Relaxed surfaces of SnBaF6 (R-3)

Miller indices refer to the conventional cell with roughly a = 7.4 Å, c = 7.3 Å. A slab's termination, or an adsorbate's site, needn't be the most stable one. Unless it was free, the lattice is the bulk crystal's, which may come from another functional.

A (11-20) slab (3 Ba, 18 F and 3 Sn atoms), relaxed in r2SCAN+rVV10:
24
Lattice="4.8885 0 0 -1.228 6.3469 0 0 0 26.1365" pbc="T T F"
F 0.363 4.191 7.957
F 2.791 2.485 8.263
F 0.166 1.349 8.938
Sn -0.592 3.152 9.313
Ba 2.428 0.002 9.48
F 3.486 4.93 9.725
F 0.9 3.677 10.51
F 3.361 2.299 10.855
F 0.951 0.843 11.562
F 2.089 5.83 11.992
F -0.552 4.543 12.672
Sn 0 0 13.068
Ba 1.83 3.173 13.068
F 4.213 1.803 13.465
F 1.572 0.517 14.145
F 2.71 5.504 14.575
F 0.3 4.048 15.282
F 2.761 2.67 15.626
F 0.174 1.417 16.412
Ba 1.232 6.345 16.657
Sn 4.252 3.195 16.823
F 3.495 4.998 17.198
F 0.869 3.862 17.874
F 3.297 2.156 18.18

A (41-50) slab (8 Ba, 48 F and 8 Sn atoms), relaxed in r2SCAN+rVV10 with the first 32 atoms held:
64
Lattice="7.3269 0 0 2.4423 11.204 0 0 0 28.2756" pbc="T T F"
F 3.66 7.148 11.965
F 8.551 10.458 11.965
F 3.667 2.292 12.058
Ba 1.221 5.602 12.059
Sn 4.885 5.602 12.059
F 6.103 8.912 12.059
F 1.218 0.746 12.152
F 6.109 4.055 12.153
Sn 2.442 1.601 13.445
Ba 6.106 1.601 13.445
F 1.218 3.147 13.351
F 3.66 4.91 13.445
F 6.109 6.457 13.351
F 3.667 9.495 13.445
F 3.667 0.054 13.539
F 8.545 7.948 13.539
F 3.667 2.455 14.737
F 8.545 10.35 14.737
F 1.218 0.909 14.831
F 1.224 5.494 14.831
Sn 2.442 8.803 14.831
Ba 6.106 8.803 14.831
F 6.103 3.947 14.925
F 3.667 7.257 14.925
F 6.103 6.348 16.123
F 3.667 9.658 16.123
F 6.109 1.492 16.217
Ba 3.663 4.802 16.217
Sn 7.327 4.802 16.217
F 8.545 8.111 16.217
F 1.224 3.255 16.311
F 6.103 11.15 16.311
F 1.397 2.976 7.939
F 6.025 1.548 8.035
Sn 7.352 2.38 9.215
F 6.09 3.886 9.159
F 8.675 10.132 9.335
F 1.252 0.811 9.396
Ba 3.745 2.42 9.408
F 5.973 8.887 9.414
F 3.772 0.002 10.537
F 1.227 3.32 10.518
Sn 7.342 9.557 10.645
F 6.202 1.707 10.699
F 3.637 4.782 10.737
F 6.141 6.295 10.741
Ba 3.671 9.671 10.746
F 8.533 7.969 10.775
Ba 1.213 0.732 17.529
F 3.678 2.434 17.5
F 6.071 4.108 17.535
F 1.247 5.621 17.539
Sn 4.87 0.847 17.631
F 6.01 8.696 17.576
F 8.439 10.401 17.739
F 3.657 7.084 17.757
F 3.536 0.272 18.941
F 6.238 1.517 18.862
Ba 8.467 7.983 18.868
F 3.633 9.593 18.88
F 6.121 6.517 19.117
Sn 4.859 8.024 19.061
F 6.186 8.856 20.241
F 3.487 7.427 20.336

A (10-10) slab (5 Ba, 30 F and 5 Sn atoms), relaxed in r2SCAN+rVV10 with the first 14 atoms held:
40
Lattice="7.3269 0 0 0 7.3347 0 0 0 27.2536" pbc="T T F"
F 6.109 5.834 11.894
F 3.667 4.085 12.135
F 1.218 2.584 12.519
F 6.109 1.084 12.617
F 3.66 6.917 13.002
F 1.218 5.168 13.242
Sn 2.442 3.667 13.627
Ba 6.106 3.667 13.627
F 3.667 2.166 14.011
F 1.224 0.417 14.252
F 6.103 6.251 14.637
F 3.667 4.751 14.734
F 1.218 3.25 15.119
F 6.103 1.501 15.36
F 1.347 3.994 7.962
F 5.969 2.635 8.301
F 6.049 5.118 9.015
Sn 7.305 3.638 9.33
Ba 3.693 3.72 9.502
F 1.206 2.13 9.788
F 6.165 0.421 10.08
F 1.188 4.802 10.436
F 3.636 6.267 10.373
F 6.148 3.249 10.911
F 3.659 1.484 11.031
Ba 1.166 0.012 11.531
Sn 4.894 7.332 11.488
Ba 3.719 7.323 15.723
Sn 7.317 0.003 15.765
F 1.226 5.851 16.222
F 6.064 4.085 16.343
F 3.697 2.533 16.818
F 1.249 1.068 16.881
F 6.046 6.913 17.174
F 3.679 5.204 17.466
Ba 1.191 3.615 17.751
Sn 4.907 3.697 17.923
F 6.162 2.216 18.238
F 6.242 4.699 18.953
F 3.538 3.341 19.292

A (10-11) slab (6 Ba, 36 F and 6 Sn atoms), relaxed in r2SCAN+rVV10:
48
Lattice="6.4647 0 0 0 7.3347 0 0 0 30.1985" pbc="T T F"
Ba 3.775 0.092 8.355
F 3.174 2.558 8.559
F 6.289 6.425 8.611
F 2.713 5.217 9.032
F 5.795 1.491 9.285
F 1.956 0.446 10.031
F 5.07 4.159 9.997
Sn 3.185 3.685 10.214
Sn 0.053 0.008 10.354
F 1.344 3.237 10.615
F 4.621 6.896 10.737
F 3.86 2.154 11.305
F 0.745 5.831 11.378
F 3.346 4.767 11.878
F 0.249 1.064 11.995
Ba 5.967 3.671 12.588
Ba 2.792 7.333 12.808
F 2.099 2.572 13.452
F 5.366 6.246 13.482
F 4.887 1.487 14.008
F 1.603 5.172 13.993
F 4.168 4.084 14.736
F 1.01 0.418 14.819
Sn 5.573 0 15.12
Sn 2.267 3.667 15.078
F 0.365 3.249 15.379
F 3.672 6.918 15.463
F 2.953 2.181 16.191
F 6.236 5.83 16.206
F 5.74 1.095 16.746
F 2.473 4.756 16.716
Ba 5.048 3.67 17.39
Ba 1.872 7.331 17.611
F 1.126 2.603 18.203
F 4.493 6.235 18.32
F 0.63 5.171 18.821
F 3.98 1.514 18.894
F 3.219 4.106 19.461
F 0.031 0.43 19.584
Sn 1.322 3.659 19.844
Sn 4.655 7.317 19.984
F 5.883 3.221 20.167
F 2.77 6.843 20.202
F 2.044 2.176 20.913
F 5.127 5.785 21.166
F 4.666 1.109 21.639
F 1.551 4.577 21.588
Ba 4.065 3.575 21.844

A (11-20) slab (5 Ba, 30 F and 5 Sn atoms), relaxed in r2SCAN+rVV10 with the first 14 atoms held:
40
Lattice="4.8885 0 0 -1.228 6.3469 0 0 0 33.4712" pbc="T T F"
F 4.208 1.806 13.486
F 1.571 0.507 14.152
F 2.716 5.478 14.569
F 0.331 4.042 15.235
F 2.703 2.666 15.652
F 0.067 1.367 16.318
Ba 2.444 0 16.736
Sn -0.614 3.173 16.736
F 3.594 4.98 17.153
F 0.957 3.681 17.819
F 3.33 2.305 18.236
F 0.945 0.868 18.902
F 2.089 5.84 19.319
F -0.547 4.541 19.986
F 0.36 4.201 7.952
F 2.788 2.491 8.263
F 0.166 1.357 8.938
Sn -0.592 3.16 9.307
Ba 2.425 0.01 9.488
F 3.487 4.936 9.725
F 0.905 3.682 10.5
F 3.366 2.306 10.853
F 0.944 0.855 11.572
F 2.09 5.844 11.992
F -0.551 4.548 12.655
Ba 1.838 3.172 13.035
Sn 4.888 0.001 13.082
Ba 1.823 3.175 20.437
Sn -1.227 6.346 20.39
F 4.211 1.799 20.817
F 1.571 0.503 21.479
F 2.716 5.492 21.9
F 0.295 4.041 22.618
F 2.756 2.665 22.971
F 0.174 1.411 23.746
Ba 1.235 6.337 23.983
Sn 4.252 3.187 24.164
F 3.495 4.99 24.534
F 0.872 3.856 25.208
F 3.3 2.146 25.519
